Relaxed crystal structures

Rb3Nb2AsSe11 (Cc), relaxed in r2SCAN+rVV10:
{"group": "Cc", "cell": {"a": 15.1, "b": 13.217, "c": 10.044, "beta": 99.97}, "sites": [["Rb", "4a", 0, 0.0675, 0], ["Rb", "4a", 0.1111, 0.4211, 0.7561], ["Rb", "4a", 0.2481, 0.0784, 0.6703], ["Nb", "4a", 0.1993, 0.2283, 0.2735], ["Nb", "4a", 0.3822, 0.2957, 0.087], ["As", "4a", 0.4642, 0.1576, 0.822], ["Se", "4a", 0.0334, 0.1679, 0.6739], ["Se", "4a", 0.0881, 0.3101, 0.0776], ["Se", "4a", 0.1177, 0.343, 0.4311], ["Se", "4a", 0.1298, 0.0793, 0.3316], ["Se", "4a", 0.2028, 0.2057, 0.0145], ["Se", "4a", 0.2961, 0.4635, 0.0261], ["Se", "4a", 0.3051, 0.406, 0.2491], ["Se", "4a", 0.3307, 0.2516, 0.4792], ["Se", "4a", 0.3678, 0.1614, 0.2927], ["Se", "4a", 0.3949, 0.3196, 0.8295], ["Se", "4a", 0.3944, 0.0999, 0.0104]]}

RbScSe2 (R-3m), relaxed in r2SCANh:
{"group": "R-3m", "cell": {"a": 4.017, "c": 23.634}, "sites": [["Rb", "3a", 0, 0, 0], ["Sc", "3b", 0, 0, 0.5], ["Se", "6c", 0, 0, 0.2288]]}

RbNaLu2Se4 (R-3m), relaxed in r2SCAN+rVV10:
{"group": "R-3m", "cell": {"a": 4.069, "c": 44.238}, "sites": [["Rb", "3a", 0, 0, 0], ["Na", "3b", 0, 0, 0.5], ["Lu", "6c", 0, 0, 0.2436], ["Se", "6c", 0, 0, 0.1248], ["Se", "6c", 0, 0, 0.3881]]}

RbInSe2 (C2/c), relaxed in r2SCAN+rVV10:
{"group": "C2/c", "cell": {"a": 11.517, "b": 11.517, "c": 16.222, "beta": 100.13}, "sites": [["Rb", "8f", 0.4664, 0.186, 0.1103], ["Rb", "8f", 0.2171, 0.0634, 0.6151], ["In", "8f", 0.3984, 0.1883, 0.8404], ["In", "8f", 0.1469, 0.0629, 0.3395], ["Se", "4e", 0, 0.9234, 0.25], ["Se", "4e", 0, 0.4505, 0.25], ["Se", "8f", 0.2019, 0.4388, 0.0604], ["Se", "8f", 0.2633, 0.1873, 0.2492], ["Se", "8f", 0.4515, 0.3125, 0.5598]]}

RbCaLuSe3 (P3m1), relaxed in r2SCAN+rVV10:
{"group": "P3m1", "cell": {"a": 4.16, "c": 11.329}, "sites": [["Rb", "1a", 0, 0, 0], ["Se", "1b", "1/3", "2/3", 0.2252], ["Lu", "1c", "2/3", "1/3", 0.3537], ["Se", "1a", 0, 0, 0.493], ["Ca", "1b", "1/3", "2/3", 0.6728], ["Se", "1c", "2/3", "1/3", 0.7992]]}

RbCaLuSe3 (P21/m), relaxed in r2SCAN+rVV10:
{"group": "P2_1/m", "cell": {"a": 7.273, "b": 4.147, "c": 11.197, "beta": 90.43}, "sites": [["Rb", "2e", 0.2525, 0.25, 0.0039], ["Se", "2e", 0.5949, 0.25, 0.2127], ["Se", "2e", 0.0727, 0.75, 0.2156], ["Lu", "2e", 0.9128, 0.25, 0.3411], ["Ca", "2e", 0.419, 0.75, 0.3453], ["Se", "2e", 0.2322, 0.25, 0.5022]]}

Rb3SrLa3Se7 (R3m), relaxed in r2SCAN+rVV10:
{"group": "R3m", "cell": {"a": 4.456, "c": 81.58}, "sites": [["Rb", "3a", 0, 0, 0], ["Rb", "3a", 0, 0, 0.4297], ["Rb", "3a", 0, 0, 0.8594], ["Sr", "3a", 0, 0, 0.288], ["La", "3a", 0, 0, 0.7153], ["La", "3a", 0, 0, 0.145], ["La", "3a", 0, 0, 0.5746], ["Se", "3a", 0, 0, 0.3626], ["Se", "3a", 0, 0, 0.0687], ["Se", "3a", 0, 0, 0.7923], ["Se", "3a", 0, 0, 0.4984], ["Se", "3a", 0, 0, 0.222], ["Se", "3a", 0, 0, 0.928], ["Se", "3a", 0, 0, 0.6389]]}

Rb3CaY3Se7 (R3m), relaxed in r2SCAN+rVV10:
{"group": "R3m", "cell": {"a": 4.212, "c": 81.323}, "sites": [["Rb", "3a", 0, 0, 0], ["Rb", "3a", 0, 0, 0.4303], ["Rb", "3a", 0, 0, 0.8606], ["Ca", "3a", 0, 0, 0.2878], ["Y", "3a", 0, 0, 0.7156], ["Y", "3a", 0, 0, 0.1458], ["Y", "3a", 0, 0, 0.5761], ["Se", "3a", 0, 0, 0.3634], ["Se", "3a", 0, 0, 0.0683], ["Se", "3a", 0, 0, 0.7937], ["Se", "3a", 0, 0, 0.4986], ["Se", "3a", 0, 0, 0.2239], ["Se", "3a", 0, 0, 0.9289], ["Se", "3a", 0, 0, 0.6379]]}

Rb7Ca2Y7Se16 (R3m), relaxed in r2SCAN+rVV10:
{"group": "R3m", "cell": {"a": 4.211, "c": 186.311}, "sites": [["Rb", "3a", 0, 0, 0], ["Rb", "3a", 0, 0, 0.3756], ["Rb", "3a", 0, 0, 0.7513], ["Rb", "3a", 0, 0, 0.8122], ["Rb", "3a", 0, 0, 0.1878], ["Rb", "3a", 0, 0, 0.5635], ["Rb", "3a", 0, 0, 0.9391], ["Ca", "3a", 0, 0, 0.1256], ["Ca", "3a", 0, 0, 0.3134], ["Y", "3a", 0, 0, 0.688], ["Y", "3a", 0, 0, 0.0636], ["Y", "3a", 0, 0, 0.4393], ["Y", "3a", 0, 0, 0.5002], ["Y", "3a", 0, 0, 0.8758], ["Y", "3a", 0, 0, 0.2514], ["Y", "3a", 0, 0, 0.6271], ["Se", "3a", 0, 0, 0.3464], ["Se", "3a", 0, 0, 0.0298], ["Se", "3a", 0, 0, 0.722], ["Se", "3a", 0, 0, 0.4054], ["Se", "3a", 0, 0, 0.0977], ["Se", "3a", 0, 0, 0.7811], ["Se", "3a", 0, 0, 0.4662], ["Se", "3a", 0, 0, 0.1586], ["Se", "3a", 0, 0, 0.842], ["Se", "3a", 0, 0, 0.5342], ["Se", "3a", 0, 0, 0.2176], ["Se", "3a", 0, 0, 0.9099], ["Se", "3a", 0, 0, 0.5932], ["Se", "3a", 0, 0, 0.2855], ["Se", "3a", 0, 0, 0.9689], ["Se", "3a", 0, 0, 0.6541]]}

Rb5Ca2Y5Se12 (Pm), relaxed in r2SCAN+rVV10:
{"group": "Pm", "cell": {"a": 7.302, "b": 4.209, "c": 46.256, "beta": 90.05}, "sites": [["Rb", "1a", 0, 0, 0], ["Rb", "1b", 0.5, 0.5, 0], ["Se", "1a", 0.3333, 0, 0.0523], ["Se", "1b", 0.8333, 0.5, 0.0523], ["Y", "1a", 0.6668, 0, 0.0856], ["Y", "1b", 0.1668, 0.5, 0.0856], ["Se", "1a", 0.0002, 0, 0.1196], ["Se", "1b", 0.5002, 0.5, 0.1196], ["Rb", "1a", 0.3336, 0, 0.1704], ["Rb", "1b", 0.8336, 0.5, 0.1704], ["Se", "1a", 0.6671, 0, 0.2226], ["Se", "1b", 0.1668, 0.5, 0.2227], ["Y", "1a", 0.0005, 0, 0.256], ["Y", "1b", 0.5004, 0.5, 0.256], ["Se", "1a", 0.3343, 0, 0.2899], ["Se", "1b", 0.8333, 0.5, 0.2899], ["Rb", "1a", 0.6688, 0, 0.341], ["Rb", "1b", 0.1657, 0.5, 0.3405], ["Se", "1a", 0.0071, 0, 0.393], ["Se", "1b", 0.4942, 0.5, 0.3933], ["Y", "1a", 0.3293, 0, 0.424], ["Ca", "1b", 0.8361, 0.5, 0.4249], ["Se", "1a", 0.6544, 0, 0.4638], ["Se", "1b", 0.1786, 0.5, 0.463], ["Ca", "1a", 0.9972, 0, 0.5011], ["Y", "1b", 0.5033, 0.5, 0.5019], ["Se", "1a", 0.3387, 0, 0.5334], ["Se", "1b", 0.8258, 0.5, 0.5336], ["Rb", "1a", 0.6674, 0, 0.5847], ["Rb", "1b", 0.164, 0.5, 0.5841], ["Se", "1a", -0.0004, 0, 0.6367], ["Se", "1b", 0.4986, 0.5, 0.6367], ["Y", "1a", 0.3326, 0, 0.67], ["Y", "1b", 0.8326, 0.5, 0.67], ["Se", "1a", 0.6661, 0, 0.704], ["Se", "1b", 0.1658, 0.5, 0.704], ["Rb", "1a", -0.0006, 0, 0.7548], ["Rb", "1b", 0.4994, 0.5, 0.7548], ["Se", "1a", 0.3328, 0, 0.807], ["Se", "1b", 0.8327, 0.5, 0.807], ["Y", "1a", 0.6662, 0, 0.8404], ["Y", "1b", 0.1662, 0.5, 0.8404], ["Se", "1a", -0.0004, 0, 0.8744], ["Se", "1b", 0.4996, 0.5, 0.8744], ["Ca", "1a", 0.3333, 0, 0.9197], ["Ca", "1b", 0.8333, 0.5, 0.9197], ["Se", "1a", 0.6666, 0, 0.9489], ["Se", "1b", 0.1666, 0.5, 0.9489]]}

RbScSe2 (P63/mmc), relaxed in r2SCAN+rVV10:
{"group": "P6_3/mmc", "cell": {"a": 3.994, "c": 15.685}, "sites": [["Rb", "2d", "1/3", "2/3", 0.75], ["Sc", "2a", 0, 0, 0], ["Se", "4f", "1/3", "2/3", 0.094]]}

RbScSe2 (C2/c), relaxed in r2SCAN+rVV10:
{"group": "C2/c", "cell": {"a": 11.547, "b": 11.547, "c": 16.142, "beta": 100.21}, "sites": [["Rb", "8f", 0.4669, 0.1863, 0.1166], ["Rb", "8f", 0.2172, 0.0628, 0.6149], ["Sc", "8f", 0.3995, 0.1891, 0.8439], ["Sc", "8f", 0.1472, 0.0632, 0.3439], ["Se", "4e", 0, 0.9328, 0.25], ["Se", "4e", 0, 0.4413, 0.25], ["Se", "8f", 0.2024, 0.4376, 0.0609], ["Se", "8f", 0.2542, 0.187, 0.2499], ["Se", "8f", 0.4519, 0.3123, 0.5581]]}
